Relaxed crystal structures

Na2NiF6 (P321), relaxed in r2SCAN:
{"group": "P321", "cell": {"a": 8.911, "c": 5.111}, "sites": [["Na", "3e", 0.3742, 0, 0], ["Na", "3f", 0.7091, 0, 0.5], ["Ni", "1a", 0, 0, 0], ["Ni", "2d", "1/3", "2/3", 0.4956], ["F", "6g", 0.0884, 0.1893, 0.1967], ["F", "6g", 0.1466, 0.5929, 0.295], ["F", "6g", 0.2235, 0.4788, 0.6957]]}

NaAsF6 (P312), relaxed in r2SCAN:
{"group": "P312", "cell": {"a": 5.046, "c": 4.829}, "sites": [["As", "1a", 0, 0, 0], ["Na", "1d", "1/3", "2/3", 0.5], ["F", "6l", 0.2805, 0.2812, 0.2087]]}

NaSbF6 (P312), relaxed in r2SCAN:
{"group": "P312", "cell": {"a": 5.167, "c": 5.046}, "sites": [["Sb", "1a", 0, 0, 0], ["Na", "1d", "1/3", "2/3", 0.5], ["F", "6l", 0.2951, 0.3002, 0.2193]]}

NaSbF6 (P312), relaxed in PBEsol:
{"group": "P312", "cell": {"a": 5.285, "c": 5.075}, "sites": [["Sb", "1a", 0, 0, 0], ["Na", "1d", "1/3", "2/3", 0.5], ["F", "6l", 0.2893, 0.2964, 0.219]]}

NaVF6 (P312), relaxed in r2SCAN:
{"group": "P312", "cell": {"a": 5.103, "c": 4.867}, "sites": [["V", "1a", 0, 0, 0], ["Na", "1d", "1/3", "2/3", 0.5], ["F", "6l", 0.2808, 0.2875, 0.2124]]}

Na2Sb(AsF6)F6 (P312), relaxed in r2SCAN:
{"group": "P312", "cell": {"a": 5.109, "c": 9.862}, "sites": [["As", "1a", 0, 0, 0], ["Sb", "1b", 0, 0, 0.5], ["Na", "2h", "1/3", "2/3", 0.241], ["F", "6l", 0.2771, 0.278, 0.1021], ["F", "6l", 0.2985, 0.303, 0.6124]]}

Na2PdF6 (P321), relaxed in r2SCAN:
{"group": "P321", "cell": {"a": 9.214, "c": 5.135}, "sites": [["Na", "3e", 0.3692, 0, 0], ["Na", "3f", 0.7034, 0, 0.5], ["Pd", "1a", 0, 0, 0], ["Pd", "2d", "1/3", "2/3", 0.4974], ["F", "6g", 0.0931, 0.1993, 0.2073], ["F", "6g", 0.1368, 0.5866, 0.2851], ["F", "6g", 0.2216, 0.469, 0.7091]]}

Na3Sb(AsF6)2F6 (P312), relaxed in r2SCAN:
{"group": "P312", "cell": {"a": 5.088, "c": 14.693}, "sites": [["Sb", "1a", 0, 0, 0], ["As", "2g", 0, 0, 0.3365], ["Na", "2h", "1/3", "2/3", 0.1745], ["Na", "1d", "1/3", "2/3", 0.5], ["F", "6l", 0.2997, 0.3038, 0.0755], ["F", "6l", 0.2775, 0.2801, 0.405], ["F", "6l", 0.7218, 0.721, 0.2679]]}

Na3Sb(AsF6)2F6 (P-3), relaxed in r2SCAN:
{"group": "P-3", "cell": {"a": 5.208, "c": 14.38}, "sites": [["Sb", "1a", 0, 0, 0], ["As", "2d", "1/3", "2/3", 0.6626], ["Na", "2d", "1/3", "2/3", 0.1755], ["Na", "1b", 0, 0, 0.5], ["F", "6g", 0.2856, 0.3041, 0.0768], ["F", "6g", 0.9321, 0.6124, 0.4073], ["F", "6g", 0.4009, 0.0546, 0.2676]]}

Na3Sb(AsF6)2F6 (R-3), relaxed in r2SCAN:
{"group": "R-3", "cell": {"a": 5.138, "c": 43.448}, "sites": [["Sb", "3a", 0, 0, 0], ["As", "6c", 0, 0, 0.779], ["Na", "6c", 0, 0, 0.392], ["Na", "3b", 0, 0, 0.5], ["F", "18f", 0.292, 0.3055, 0.0255], ["F", "18f", 0.3894, 0.0583, 0.0892], ["F", "18f", 0.9451, 0.6071, 0.1355]]}

Na2Sb(AsF6)F6 (R-3), relaxed in r2SCAN:
{"group": "R-3", "cell": {"a": 5.231, "c": 28.971}, "sites": [["Sb", "3a", 0, 0, 0], ["As", "3b", 0, 0, 0.5], ["Na", "6c", 0, 0, 0.2464], ["F", "18f", 0.3041, 0.2833, 0.0381], ["F", "18f", 0.277, 0.2655, 0.5347]]}

Na2Sb(AsF6)F6 (P-3), relaxed in r2SCAN:
{"group": "P-3", "cell": {"a": 5.161, "c": 9.844}, "sites": [["As", "1a", 0, 0, 0], ["Sb", "1b", 0, 0, 0.5], ["Na", "2d", "1/3", "2/3", 0.2403], ["F", "6g", 0.2704, 0.2792, 0.1022], ["F", "6g", 0.3054, 0.2903, 0.6122]]}
